Relaxed structures from a DFT study of these cases:
- H2 adsorbed on β-Si3N4(0001) with 6.0 OH and 6.0 NH per nm², carrying the product of Mo(CO)6 → Mo(CO)5* + CO
- the reaction Mo(CO)5* + H2 → Mo(CO)5(H2) (which leaves the surface) on β-Si3N4(0001) with 6.0 OH and 6.0 NH per nm², carrying the product of Mo(CO)6 → Mo(CO)5* + CO
- the reaction Mo(CO)5* + H2 → Mo(CO)4(H2)* + CO on β-Si3N4(0001) with 6.0 OH and 6.0 NH per nm², carrying the product of Mo(CO)6 → Mo(CO)5* + CO

They can include metastable forms and reference structures, such as a clean host or a free molecule. Learned potentials proposed many of the starting structures, and made any amorphous part.

A slab (C5H38MoN60O14Si45), relaxed in r2SCAN+rVV10 with the first 60 atoms held:
163
Lattice="13.1581 0 0 -6.5791 11.3953 0 0 0 30" pbc="T T F"
H 10.907 0.976 6
H 6.859 1.361 6
H 1.971 1.461 6
H 4.328 4.775 6
H 0.28 5.159 6
H 8.55 5.26 6
H -2.251 8.573 6
H 6.859 8.958 6
H 1.971 9.058 6
H 4.546 1.866 6.36
H -0.657 2.727 6.36
H 9.268 3.005 6.359
H -2.033 5.664 6.36
H 5.922 6.525 6.36
H 2.69 6.803 6.359
H 4.546 9.463 6.36
H -0.657 10.323 6.36
H -3.89 10.602 6.359
N 8.772 0 7.197
Si 10.487 0.212 7.197
Si 7.731 1.378 7.197
Si 1.52 2.207 7.197
N -0.203 2.392 7.197
N 4.609 2.426 7.197
N 8.752 2.779 7.197
N 2.193 3.798 7.197
Si 3.908 4.011 7.197
Si 1.152 5.177 7.197
Si 8.099 6.006 7.197
N -1.97 6.225 7.197
N 6.376 6.19 7.197
N 2.173 6.577 7.197
N -4.386 7.597 7.197
Si -2.672 7.809 7.197
Si 7.731 8.975 7.197
Si 1.52 9.804 7.197
N -0.203 9.989 7.197
N 4.609 10.023 7.197
N -4.406 10.375 7.197
N 4.386 0 8.649
N 10.985 1.02 8.649
N 1.97 1.372 8.649
N 6.782 1.406 8.649
Si 5.059 1.591 8.649
Si -1.152 2.42 8.649
Si 9.251 3.586 8.649
N -2.193 3.798 8.649
N 4.406 4.818 8.649
N 0.203 5.205 8.649
N 8.549 5.171 8.649
Si -1.52 5.39 8.649
Si 5.427 6.218 8.649
Si 2.672 7.384 8.649
N 4.386 7.597 8.649
N -2.173 8.617 8.649
N 1.97 8.969 8.649
N 6.782 9.003 8.649
Si 5.059 9.188 8.649
Si -1.152 10.017 8.649
Si -3.908 11.183 8.649
N 8.771 0 10.113
Si 10.491 0.198 10.098
Si 7.739 1.39 10.098
Si 1.505 2.209 10.098
N -0.221 2.399 10.1
N 4.612 2.407 10.101
N 8.765 2.791 10.1
N 2.193 3.8 10.123
Si 3.915 3.996 10.1
Si 1.163 5.191 10.094
Si 8.084 6.008 10.097
N -1.966 6.207 10.102
N 6.358 6.193 10.101
N 2.188 6.59 10.1
N -4.385 7.597 10.116
Si -2.666 7.797 10.099
Si 7.741 8.987 10.097
Si 1.504 9.807 10.096
N -0.221 9.992 10.1
N 4.616 10.006 10.101
N -4.392 10.388 10.1
N 10.992 0.997 11.547
N 1.945 1.376 11.547
N 6.797 1.428 11.547
N 0.22 5.23 11.549
N 8.528 5.176 11.547
N 1.949 8.974 11.544
N 6.803 9.022 11.549
Si 5.078 1.586 11.567
Si -1.167 2.402 11.563
Si 9.24 3.602 11.565
N 4.416 4.793 11.551
Si -1.504 5.382 11.562
Si 5.417 6.203 11.567
Si 2.672 7.409 11.561
N -2.158 8.586 11.552
Si 5.084 9.188 11.568
Si -1.161 9.999 11.568
Si -3.912 11.2 11.565
N 10.963 3.798 11.665
N 4.391 7.599 11.664
N -2.192 11.392 11.665
Si 10.469 0.224 13.015
Si 7.727 1.357 13.016
Si 1.535 2.211 13.015
N -0.163 2.418 12.958
N 4.569 2.446 12.97
N 8.749 2.736 12.97
Si 3.899 4.02 13.021
Si 1.178 5.157 12.988
Si 8.118 6.014 13.015
N -1.99 6.234 12.994
N 6.416 6.212 12.971
N 2.188 6.532 12.963
Si -2.68 7.82 13.022
Si 7.737 8.948 13.014
Si 1.54 9.818 13.009
N -0.161 10.003 12.965
N 4.58 10.05 12.973
N -4.401 10.327 12.969
N 8.772 0.003 13.119
N -4.376 7.59 13.127
N 2.195 3.795 13.154
H 9.511 2.65 13.643
H -2.52 5.621 13.618
H 2.947 6.465 13.641
H 6.107 6.913 13.645
H 4.128 9.432 13.649
H -3.637 10.246 13.64
H 4.135 1.829 13.657
H -0.509 3.063 13.664
H -0.484 10.674 13.661
H -0.624 5.758 14.085
H 1.848 0.427 14.246
O 10.877 1.093 14.332
O 6.765 1.298 14.329
O 2.04 1.376 14.317
H 6.062 1.961 14.329
H 8.455 4.251 14.283
O 4.332 4.896 14.324
O 0.152 5.181 14.286
H 5.253 5.194 14.298
O 8.665 5.197 14.317
H 1.872 8.082 14.341
O -2.262 8.684 14.337
O 6.768 8.888 14.323
O 2.086 9.024 14.322
H 6.05 9.538 14.297
H 11.812 1.317 14.407
H -1.332 8.942 14.385
H 0.192 9.95 16.095
C 2.197 6.468 16.449
O 3.105 7.172 16.44
H -0.497 9.926 16.376
C 2.205 3.722 16.47
O 3.096 3.009 16.562
Mo 0.695 5.1 16.571
C -0.684 3.598 16.764
O -1.423 2.732 16.893
C -0.714 6.539 16.948
O -1.47 7.336 17.273
C 0.988 5.056 18.505
O 1.154 5.036 19.643

A slab (C5H38MoN60O14Si45), relaxed in r2SCAN+rVV10 with the first 60 atoms held:
163
Lattice="13.1581 0 0 -6.5791 11.3953 0 0 0 30" pbc="T T F"
H 10.907 0.976 6
H 6.859 1.361 6
H 1.971 1.461 6
H 4.328 4.775 6
H 0.28 5.159 6
H 8.55 5.26 6
H -2.251 8.573 6
H 6.859 8.958 6
H 1.971 9.058 6
H 4.546 1.866 6.36
H -0.657 2.727 6.36
H 9.268 3.005 6.359
H -2.033 5.664 6.36
H 5.922 6.525 6.36
H 2.69 6.803 6.359
H 4.546 9.463 6.36
H -0.657 10.323 6.36
H -3.89 10.602 6.359
N 8.772 0 7.197
Si 10.487 0.212 7.197
Si 7.731 1.378 7.197
Si 1.52 2.207 7.197
N -0.203 2.392 7.197
N 4.609 2.426 7.197
N 8.752 2.779 7.197
N 2.193 3.798 7.197
Si 3.908 4.011 7.197
Si 1.152 5.177 7.197
Si 8.099 6.006 7.197
N -1.97 6.225 7.197
N 6.376 6.19 7.197
N 2.173 6.577 7.197
N -4.386 7.597 7.197
Si -2.672 7.809 7.197
Si 7.731 8.975 7.197
Si 1.52 9.804 7.197
N -0.203 9.989 7.197
N 4.609 10.023 7.197
N -4.406 10.375 7.197
N 4.386 0 8.649
N 10.985 1.02 8.649
N 1.97 1.372 8.649
N 6.782 1.406 8.649
Si 5.059 1.591 8.649
Si -1.152 2.42 8.649
Si 9.251 3.586 8.649
N -2.193 3.798 8.649
N 4.406 4.818 8.649
N 0.203 5.205 8.649
N 8.549 5.171 8.649
Si -1.52 5.39 8.649
Si 5.427 6.218 8.649
Si 2.672 7.384 8.649
N 4.386 7.597 8.649
N -2.173 8.617 8.649
N 1.97 8.969 8.649
N 6.782 9.003 8.649
Si 5.059 9.188 8.649
Si -1.152 10.017 8.649
Si -3.908 11.183 8.649
N 8.772 0.001 10.114
Si 10.492 0.198 10.098
Si 7.74 1.39 10.098
Si 1.505 2.209 10.098
N -0.221 2.401 10.101
N 4.611 2.406 10.101
N 8.766 2.791 10.1
N 2.192 3.8 10.125
Si 3.916 3.995 10.1
Si 1.162 5.191 10.095
Si 8.083 6.008 10.097
N -1.966 6.207 10.104
N 6.358 6.191 10.101
N 2.187 6.59 10.099
N -4.386 7.596 10.113
Si -2.668 7.797 10.098
Si 7.74 8.987 10.097
Si 1.505 9.808 10.097
N -0.221 9.991 10.101
N 4.616 10.007 10.1
N -4.393 10.388 10.1
N 10.995 0.997 11.547
N 1.943 1.376 11.549
N 6.798 1.426 11.547
N 8.527 5.175 11.547
N 1.952 8.977 11.544
N 6.802 9.022 11.547
Si 5.078 1.579 11.564
Si -1.167 2.405 11.563
Si 9.24 3.602 11.565
N 4.416 4.789 11.553
N 0.221 5.231 11.554
Si -1.504 5.386 11.565
Si 5.416 6.201 11.567
Si 2.675 7.412 11.556
N -2.161 8.585 11.551
Si 5.084 9.188 11.566
Si -1.16 9.995 11.57
Si -3.914 11.198 11.566
N -2.195 3.801 11.669
N 4.394 7.599 11.657
N -2.193 11.388 11.663
Si 10.47 0.222 13.015
Si 7.727 1.353 13.017
Si 1.537 2.213 13.017
N -0.164 2.424 12.963
N 4.563 2.435 12.964
N 8.75 2.733 12.969
Si 3.901 4.012 13.022
Si 1.185 5.166 12.991
Si 8.112 6.012 13.013
N -1.986 6.24 13.002
N 6.411 6.208 12.974
N 2.201 6.531 12.952
Si -2.687 7.824 13.019
Si 7.733 8.948 13.013
Si 1.542 9.815 13.013
N -0.158 9.996 12.964
N 4.578 10.046 12.971
N -4.407 10.328 12.969
N 8.775 0.002 13.127
N 8.776 7.588 13.118
N 2.194 3.798 13.161
H 4.127 1.816 13.647
H 9.513 2.646 13.64
H -2.522 5.629 13.623
H 2.954 6.483 13.636
H 4.13 9.427 13.647
H -3.644 10.247 13.641
H -0.497 3.095 13.652
H 6.1 6.904 13.651
H -0.495 10.641 13.676
H -0.625 5.778 14.059
H 1.853 0.437 14.263
O 10.911 1.094 14.323
O 6.761 1.302 14.328
O 2.048 1.385 14.322
H 11.843 1.353 14.308
H 6.052 1.96 14.309
H 8.453 4.243 14.269
O 4.346 4.855 14.339
O 0.164 5.225 14.294
H 5.261 5.169 14.314
O 8.66 5.19 14.312
O -2.311 8.708 14.332
O 6.768 8.884 14.325
O 2.09 9.021 14.325
H 6.05 9.533 14.307
H 1.843 8.088 14.367
H -1.382 8.905 14.494
C 2.586 6.546 16.245
O 3.601 7.085 16.202
Mo 0.797 5.634 16.526
H -3.252 7.324 16.541
C -0.032 7.485 16.503
O -0.404 8.573 16.55
H -3.548 6.648 16.636
C 1.872 3.883 16.688
O 2.549 2.984 16.884
C -0.974 4.706 17.035
O -1.935 4.192 17.379
C 1.125 5.91 18.436
O 1.311 6.074 19.559

A slab (C5H36MoN60O14Si45), relaxed in r2SCAN+rVV10 with the first 60 atoms held:
161
Lattice="13.1581 0 0 -6.5791 11.3953 0 0 0 30" pbc="T T F"
H 10.907 0.976 6
H 6.859 1.361 6
H 1.971 1.461 6
H 4.328 4.775 6
H 0.28 5.159 6
H 8.55 5.26 6
H -2.251 8.573 6
H 6.859 8.958 6
H 1.971 9.058 6
H 4.546 1.866 6.36
H -0.657 2.727 6.36
H 9.268 3.005 6.359
H -2.033 5.664 6.36
H 5.922 6.525 6.36
H 2.69 6.803 6.359
H 4.546 9.463 6.36
H -0.657 10.323 6.36
H -3.89 10.602 6.359
N 8.772 0 7.197
Si 10.487 0.212 7.197
Si 7.731 1.378 7.197
Si 1.52 2.207 7.197
N -0.203 2.392 7.197
N 4.609 2.426 7.197
N 8.752 2.779 7.197
N 2.193 3.798 7.197
Si 3.908 4.011 7.197
Si 1.152 5.177 7.197
Si 8.099 6.006 7.197
N -1.97 6.225 7.197
N 6.376 6.19 7.197
N 2.173 6.577 7.197
N -4.386 7.597 7.197
Si -2.672 7.809 7.197
Si 7.731 8.975 7.197
Si 1.52 9.804 7.197
N -0.203 9.989 7.197
N 4.609 10.023 7.197
N -4.406 10.375 7.197
N 4.386 0 8.649
N 10.985 1.02 8.649
N 1.97 1.372 8.649
N 6.782 1.406 8.649
Si 5.059 1.591 8.649
Si -1.152 2.42 8.649
Si 9.251 3.586 8.649
N -2.193 3.798 8.649
N 4.406 4.818 8.649
N 0.203 5.205 8.649
N 8.549 5.171 8.649
Si -1.52 5.39 8.649
Si 5.427 6.218 8.649
Si 2.672 7.384 8.649
N 4.386 7.597 8.649
N -2.173 8.617 8.649
N 1.97 8.969 8.649
N 6.782 9.003 8.649
Si 5.059 9.188 8.649
Si -1.152 10.017 8.649
Si -3.908 11.183 8.649
Si 10.488 0.199 10.098
Si 7.739 1.389 10.096
Si 1.507 2.209 10.098
N -0.22 2.394 10.101
N 4.612 2.409 10.1
N 8.763 2.79 10.098
N 2.193 3.801 10.122
Si 3.915 3.997 10.098
Si 1.162 5.191 10.094
Si 8.086 6.009 10.097
N -1.967 6.204 10.103
N 6.36 6.198 10.099
N 2.19 6.589 10.1
N -4.384 7.598 10.118
Si -2.664 7.795 10.1
Si 7.741 8.989 10.098
Si 1.503 9.806 10.096
N -0.222 9.992 10.101
N 4.616 10.007 10.104
N -4.391 10.389 10.101
N 2.19 11.393 10.109
N 10.979 0.998 11.548
N 1.963 1.384 11.545
N 6.795 1.426 11.544
N 4.418 4.798 11.545
N 0.218 5.229 11.547
N 8.53 5.175 11.546
N 1.943 8.969 11.544
Si 5.078 1.588 11.566
Si -1.163 2.394 11.567
Si 9.241 3.599 11.564
Si -1.506 5.374 11.561
Si 5.418 6.209 11.564
Si 2.67 7.405 11.562
N -2.154 8.582 11.554
N 6.804 9.024 11.552
Si 5.085 9.194 11.572
Si -1.163 9.999 11.568
Si -3.911 11.202 11.566
N 10.963 3.79 11.664
N 4.39 7.605 11.67
N -2.19 11.393 11.667
N -0.147 2.395 12.941
Si 10.463 0.229 13.016
Si 7.726 1.353 13.009
Si 1.542 2.212 13.014
N 4.577 2.454 12.971
N 8.744 2.734 12.968
Si 3.904 4.028 13.016
Si 1.171 5.148 12.989
Si 8.12 6.013 13.013
N -1.995 6.225 12.992
N 6.419 6.219 12.967
N 2.184 6.528 12.963
Si -2.677 7.814 13.024
Si 7.742 8.95 13.016
Si 1.537 9.811 13.008
N -0.167 10.001 12.974
N 4.587 10.058 12.987
N -4.399 10.329 12.968
N -4.373 7.59 13.135
N 2.185 11.39 13.099
N 2.203 3.799 13.154
H 9.5 2.66 13.647
H -2.524 5.61 13.616
H 2.952 6.442 13.629
H 6.117 6.929 13.634
H 4.114 9.437 13.645
H -3.642 10.262 13.647
H -0.469 10.712 13.641
H 4.134 1.839 13.653
H -0.569 2.857 13.739
H -0.632 5.751 14.077
H 1.84 0.465 14.313
O 10.808 1.132 14.324
O 6.763 1.287 14.324
O 2.073 1.404 14.328
H 6.06 1.953 14.32
H 8.44 4.247 14.279
O 4.345 4.924 14.304
O 0.149 5.181 14.286
H 5.267 5.22 14.253
O 8.657 5.191 14.316
H 1.877 8.062 14.303
O -2.224 8.673 14.332
O 6.766 8.894 14.322
H -1.307 8.985 14.273
O 2.087 9.006 14.316
H 6.042 9.536 14.267
H 11.637 1.07 14.809
O -0.506 1.659 16.398
C -0.245 2.785 16.403
C 2.258 3.862 16.481
O 3.267 3.33 16.574
Mo 0.388 4.691 16.557
C -1.512 5.425 16.828
C 1.243 6.535 16.897
O -2.563 5.812 17.056
O 1.765 7.516 17.166
C 0.466 4.395 18.491
O 0.506 4.227 19.628

A slab (C5H36MoN60O14Si45), relaxed in r2SCAN+rVV10 with the first 60 atoms held:
161
Lattice="13.1581 0 0 -6.5791 11.3953 0 0 0 30" pbc="T T F"
H 10.907 0.976 6
H 6.859 1.361 6
H 1.971 1.461 6
H 4.328 4.775 6
H 0.28 5.159 6
H 8.55 5.26 6
H -2.251 8.573 6
H 6.859 8.958 6
H 1.971 9.058 6
H 4.546 1.866 6.36
H -0.657 2.727 6.36
H 9.268 3.005 6.359
H -2.033 5.664 6.36
H 5.922 6.525 6.36
H 2.69 6.803 6.359
H 4.546 9.463 6.36
H -0.657 10.323 6.36
H -3.89 10.602 6.359
N 8.772 0 7.197
Si 10.487 0.212 7.197
Si 7.731 1.378 7.197
Si 1.52 2.207 7.197
N -0.203 2.392 7.197
N 4.609 2.426 7.197
N 8.752 2.779 7.197
N 2.193 3.798 7.197
Si 3.908 4.011 7.197
Si 1.152 5.177 7.197
Si 8.099 6.006 7.197
N -1.97 6.225 7.197
N 6.376 6.19 7.197
N 2.173 6.577 7.197
N -4.386 7.597 7.197
Si -2.672 7.809 7.197
Si 7.731 8.975 7.197
Si 1.52 9.804 7.197
N -0.203 9.989 7.197
N 4.609 10.023 7.197
N -4.406 10.375 7.197
N 4.386 0 8.649
N 10.985 1.02 8.649
N 1.97 1.372 8.649
N 6.782 1.406 8.649
Si 5.059 1.591 8.649
Si -1.152 2.42 8.649
Si 9.251 3.586 8.649
N -2.193 3.798 8.649
N 4.406 4.818 8.649
N 0.203 5.205 8.649
N 8.549 5.171 8.649
Si -1.52 5.39 8.649
Si 5.427 6.218 8.649
Si 2.672 7.384 8.649
N 4.386 7.597 8.649
N -2.173 8.617 8.649
N 1.97 8.969 8.649
N 6.782 9.003 8.649
Si 5.059 9.188 8.649
Si -1.152 10.017 8.649
Si -3.908 11.183 8.649
N 8.772 0 10.114
Si 10.492 0.198 10.098
Si 7.739 1.39 10.098
Si 1.504 2.209 10.098
N -0.221 2.4 10.1
N 4.612 2.407 10.101
N 8.765 2.791 10.1
N 2.193 3.8 10.123
Si 3.915 3.996 10.1
Si 1.163 5.191 10.094
Si 8.084 6.008 10.098
N -1.966 6.206 10.102
N 6.358 6.193 10.101
N 2.188 6.59 10.1
N -4.385 7.597 10.116
Si -2.666 7.796 10.098
Si 7.74 8.987 10.098
Si 1.505 9.807 10.097
N -0.221 9.993 10.1
N 4.616 10.006 10.101
N -4.392 10.388 10.1
N 10.993 0.996 11.548
N 1.944 1.376 11.547
N 6.798 1.427 11.547
N 0.22 5.23 11.55
N 8.528 5.176 11.548
N 1.947 8.975 11.546
N 6.803 9.022 11.549
Si 5.078 1.584 11.565
Si -1.167 2.402 11.563
Si 9.24 3.602 11.566
N 4.416 4.792 11.552
Si -1.504 5.382 11.562
Si 5.416 6.202 11.567
Si 2.673 7.41 11.56
N -2.157 8.585 11.551
Si 5.084 9.188 11.568
Si -1.162 9.999 11.567
Si -3.914 11.2 11.565
N 10.963 3.798 11.665
N 4.392 7.599 11.661
N -2.193 11.392 11.663
Si 10.468 0.223 13.016
Si 7.728 1.357 13.016
Si 1.535 2.212 13.015
N -0.164 2.421 12.96
N 4.566 2.441 12.968
N 8.749 2.736 12.971
Si 3.9 4.017 13.021
Si 1.18 5.16 12.989
Si 8.116 6.013 13.015
N -1.991 6.234 12.993
N 6.415 6.211 12.972
N 2.193 6.532 12.96
Si -2.682 7.819 13.02
Si 7.736 8.949 13.015
Si 1.538 9.817 13.013
N -0.164 10.007 12.967
N 4.577 10.048 12.972
N -4.401 10.327 12.969
N 8.772 0.003 13.122
N -4.377 7.59 13.127
N 2.195 3.796 13.155
H 9.51 2.652 13.644
H -2.52 5.62 13.618
H 2.95 6.471 13.64
H 6.103 6.908 13.648
H -3.638 10.245 13.64
H 4.131 1.824 13.653
H -0.505 3.077 13.659
H 4.131 9.43 13.65
H -0.48 10.695 13.65
H -0.623 5.765 14.081
H 1.85 0.429 14.248
O 10.89 1.093 14.33
O 6.762 1.296 14.327
O 2.042 1.377 14.316
H 6.057 1.958 14.323
H 8.454 4.253 14.29
O 4.337 4.879 14.33
O 0.157 5.194 14.288
H 5.256 5.183 14.306
O 8.665 5.199 14.318
H 1.859 8.081 14.347
O -2.259 8.688 14.329
O 6.769 8.887 14.325
H -1.331 8.96 14.347
O 2.074 9.022 14.328
H 6.052 9.537 14.304
H 11.824 1.334 14.366
C 2.382 6.477 16.349
O 3.337 7.115 16.299
C 2.143 3.751 16.519
O 2.982 2.982 16.633
Mo 0.765 5.266 16.561
C -0.775 3.935 16.844
C -0.434 6.9 16.852
O -1.61 3.167 17.003
O -1.039 7.835 17.12
C 1.085 5.306 18.491
O 1.267 5.33 19.627

A slab (C4H38MoN60O13Si45), relaxed in r2SCAN+rVV10 with the first 60 atoms held:
161
Lattice="13.1581 0 0 -6.5791 11.3953 0 0 0 30" pbc="T T F"
H 10.907 0.976 6
H 6.859 1.361 6
H 1.971 1.461 6
H 4.328 4.775 6
H 0.28 5.159 6
H 8.55 5.26 6
H -2.251 8.573 6
H 6.859 8.958 6
H 1.971 9.058 6
H 4.546 1.866 6.36
H -0.657 2.727 6.36
H 9.268 3.005 6.359
H -2.033 5.664 6.36
H 5.922 6.525 6.36
H 2.69 6.803 6.359
H 4.546 9.463 6.36
H -0.657 10.323 6.36
H -3.89 10.602 6.359
N 8.772 0 7.197
Si 10.487 0.212 7.197
Si 7.731 1.378 7.197
Si 1.52 2.207 7.197
N -0.203 2.392 7.197
N 4.609 2.426 7.197
N 8.752 2.779 7.197
N 2.193 3.798 7.197
Si 3.908 4.011 7.197
Si 1.152 5.177 7.197
Si 8.099 6.006 7.197
N -1.97 6.225 7.197
N 6.376 6.19 7.197
N 2.173 6.577 7.197
N -4.386 7.597 7.197
Si -2.672 7.809 7.197
Si 7.731 8.975 7.197
Si 1.52 9.804 7.197
N -0.203 9.989 7.197
N 4.609 10.023 7.197
N -4.406 10.375 7.197
N 4.386 0 8.649
N 10.985 1.02 8.649
N 1.97 1.372 8.649
N 6.782 1.406 8.649
Si 5.059 1.591 8.649
Si -1.152 2.42 8.649
Si 9.251 3.586 8.649
N -2.193 3.798 8.649
N 4.406 4.818 8.649
N 0.203 5.205 8.649
N 8.549 5.171 8.649
Si -1.52 5.39 8.649
Si 5.427 6.218 8.649
Si 2.672 7.384 8.649
N 4.386 7.597 8.649
N -2.173 8.617 8.649
N 1.97 8.969 8.649
N 6.782 9.003 8.649
Si 5.059 9.188 8.649
Si -1.152 10.017 8.649
Si -3.908 11.183 8.649
Si 10.487 0.199 10.098
Si 7.739 1.389 10.097
Si 1.507 2.211 10.096
N -0.22 2.393 10.102
N 4.614 2.411 10.099
N 8.764 2.79 10.1
N 2.192 3.803 10.12
Si 3.914 3.998 10.097
Si 1.161 5.191 10.095
Si 8.087 6.009 10.097
N -1.968 6.203 10.103
N 6.36 6.197 10.099
N 2.188 6.589 10.1
N -4.384 7.598 10.117
Si -2.664 7.795 10.1
Si 7.741 8.989 10.098
Si 1.502 9.806 10.096
N -0.223 9.993 10.1
N 4.615 10.007 10.103
N -4.393 10.39 10.101
N 2.19 11.393 10.11
N 1.975 1.392 11.539
N 6.797 1.425 11.545
N 4.417 4.801 11.544
N 0.216 5.231 11.55
N 8.532 5.175 11.547
N 1.938 8.967 11.546
N 6.801 9.02 11.549
N 10.976 0.996 11.55
Si 5.079 1.589 11.564
Si -1.159 2.388 11.571
Si 9.242 3.596 11.568
Si -1.509 5.37 11.56
Si 5.417 6.21 11.562
Si 2.668 7.405 11.562
N -2.151 8.582 11.553
Si 5.083 9.194 11.572
Si -1.164 10.002 11.566
Si -3.912 11.206 11.565
N 4.389 0 11.665
N 10.966 3.785 11.667
N 4.388 7.604 11.67
N -0.135 2.378 12.939
Si 10.461 0.228 13.02
Si 7.727 1.355 13.012
Si 1.554 2.214 13.01
N 4.581 2.456 12.968
N 8.743 2.733 12.97
Si 3.905 4.029 13.014
Si 1.164 5.147 12.995
Si 8.117 6.016 13.009
N -1.999 6.221 12.991
N 6.416 6.217 12.967
N 2.181 6.528 12.968
Si -2.678 7.816 13.022
Si 7.742 8.954 13.011
Si 1.532 9.81 13.01
N -0.173 10.007 12.976
N 4.583 10.055 12.986
N -4.409 10.333 12.958
N -4.374 7.593 13.127
N 2.182 11.387 13.108
N 2.204 3.805 13.151
H 4.131 1.839 13.644
H -2.541 5.608 13.606
H 2.962 6.423 13.618
H 6.117 6.931 13.632
H 4.115 9.431 13.644
H -0.469 10.73 13.632
H 9.481 2.686 13.672
H -3.681 10.312 13.669
H -0.572 2.775 13.766
H -0.662 5.741 14.038
H 1.89 8.026 14.219
H -1.304 9.003 14.236
O 10.83 1.125 14.324
O 6.756 1.29 14.322
O 2.144 1.435 14.318
H 6.052 1.954 14.303
O 4.344 4.916 14.31
O 0.132 5.198 14.291
H 5.265 5.217 14.258
O 8.663 5.234 14.328
O -2.21 8.665 14.331
O 6.77 8.892 14.321
O 2.064 8.978 14.311
H 6.053 9.544 14.276
H 8.44 4.297 14.387
H 1.787 0.551 14.462
H 11.639 0.98 14.832
O -0.174 1.213 16.115
C -0.08 2.377 16.186
O 10.006 3.804 16.428
C -2.045 4.105 16.369
Mo -0.023 4.286 16.424
C 2.005 4.042 16.636
H -0.412 6.244 16.793
H 0.375 6.243 16.814
O 3.088 3.749 16.854
C -0.165 3.889 18.326
O -0.253 3.652 19.45

A slab (C4H38MoN60O13Si45), relaxed in r2SCAN+rVV10 with the first 60 atoms held:
161
Lattice="13.1581 0 0 -6.5791 11.3953 0 0 0 30" pbc="T T F"
H 10.907 0.976 6
H 6.859 1.361 6
H 1.971 1.461 6
H 4.328 4.775 6
H 0.28 5.159 6
H 8.55 5.26 6
H -2.251 8.573 6
H 6.859 8.958 6
H 1.971 9.058 6
H 4.546 1.866 6.36
H -0.657 2.727 6.36
H 9.268 3.005 6.359
H -2.033 5.664 6.36
H 5.922 6.525 6.36
H 2.69 6.803 6.359
H 4.546 9.463 6.36
H -0.657 10.323 6.36
H -3.89 10.602 6.359
N 8.772 0 7.197
Si 10.487 0.212 7.197
Si 7.731 1.378 7.197
Si 1.52 2.207 7.197
N -0.203 2.392 7.197
N 4.609 2.426 7.197
N 8.752 2.779 7.197
N 2.193 3.798 7.197
Si 3.908 4.011 7.197
Si 1.152 5.177 7.197
Si 8.099 6.006 7.197
N -1.97 6.225 7.197
N 6.376 6.19 7.197
N 2.173 6.577 7.197
N -4.386 7.597 7.197
Si -2.672 7.809 7.197
Si 7.731 8.975 7.197
Si 1.52 9.804 7.197
N -0.203 9.989 7.197
N 4.609 10.023 7.197
N -4.406 10.375 7.197
N 4.386 0 8.649
N 10.985 1.02 8.649
N 1.97 1.372 8.649
N 6.782 1.406 8.649
Si 5.059 1.591 8.649
Si -1.152 2.42 8.649
Si 9.251 3.586 8.649
N -2.193 3.798 8.649
N 4.406 4.818 8.649
N 0.203 5.205 8.649
N 8.549 5.171 8.649
Si -1.52 5.39 8.649
Si 5.427 6.218 8.649
Si 2.672 7.384 8.649
N 4.386 7.597 8.649
N -2.173 8.617 8.649
N 1.97 8.969 8.649
N 6.782 9.003 8.649
Si 5.059 9.188 8.649
Si -1.152 10.017 8.649
Si -3.908 11.183 8.649
Si 10.487 0.199 10.098
Si 7.739 1.389 10.097
Si 1.507 2.211 10.096
N -0.22 2.393 10.102
N 4.614 2.411 10.099
N 8.763 2.79 10.099
N 2.192 3.803 10.121
Si 3.914 3.998 10.097
Si 1.161 5.191 10.095
Si 8.087 6.009 10.097
N -1.968 6.203 10.103
N 6.36 6.198 10.099
N 2.189 6.589 10.1
N -4.384 7.598 10.118
Si -2.664 7.795 10.1
Si 7.741 8.989 10.098
Si 1.502 9.806 10.096
N -0.223 9.993 10.101
N 4.615 10.007 10.104
N -4.393 10.39 10.101
N 2.19 11.393 10.11
N 10.976 0.997 11.55
N 1.974 1.391 11.54
N 6.796 1.425 11.544
N 4.417 4.801 11.544
N 8.532 5.174 11.546
N 1.939 8.967 11.545
N 6.802 9.02 11.55
Si 5.078 1.589 11.564
Si -1.16 2.389 11.571
Si 9.242 3.596 11.566
N 0.217 5.231 11.55
Si -1.508 5.37 11.561
Si 5.418 6.21 11.562
Si 2.669 7.405 11.561
N -2.151 8.581 11.554
Si 5.084 9.195 11.573
Si -1.165 10.001 11.566
Si -3.912 11.205 11.566
N 4.388 0 11.666
N 10.965 3.786 11.666
N 4.389 7.605 11.67
N -0.136 2.382 12.939
Si 10.46 0.23 13.02
Si 7.726 1.353 13.011
Si 1.552 2.214 13.011
N 4.581 2.457 12.969
N 8.743 2.733 12.969
Si 3.905 4.029 13.014
Si 1.166 5.148 12.995
Si 8.118 6.015 13.009
N -1.997 6.221 12.993
N 6.417 6.217 12.967
N 2.184 6.528 12.967
Si -2.677 7.815 13.023
Si 7.743 8.952 13.012
Si 1.532 9.81 13.01
N -0.172 10.006 12.975
N 4.584 10.057 12.988
N -4.407 10.331 12.96
N -4.373 7.591 13.13
N 2.182 11.386 13.106
N 2.205 3.804 13.151
H 4.132 1.84 13.646
H -2.537 5.608 13.609
H 2.965 6.422 13.616
H 6.118 6.931 13.632
H 4.116 9.433 13.645
H -0.469 10.728 13.633
H 9.489 2.676 13.662
H -3.674 10.304 13.665
H -0.573 2.778 13.766
H -0.654 5.741 14.053
H 1.892 8.025 14.216
H -1.303 9.002 14.239
O 10.821 1.135 14.32
O 6.757 1.289 14.323
O 2.132 1.43 14.32
H 6.054 1.954 14.308
O 4.344 4.921 14.307
O 0.142 5.199 14.296
H 5.266 5.219 14.255
O 8.663 5.22 14.323
O -2.211 8.666 14.331
O 6.77 8.892 14.322
O 2.065 8.977 14.31
H 6.054 9.544 14.276
H 1.794 0.535 14.437
H 8.439 4.281 14.355
H 11.622 1.002 14.845
O -0.24 1.261 16.133
C -0.102 2.421 16.206
Mo 0.079 4.322 16.449
C -1.954 4.315 16.529
C 2.089 3.936 16.566
O 3.157 3.568 16.745
O 10.079 4.139 16.676
H 0.647 6.239 16.802
H -0.137 6.304 16.826
C 0.017 3.932 18.357
O -0.022 3.694 19.483
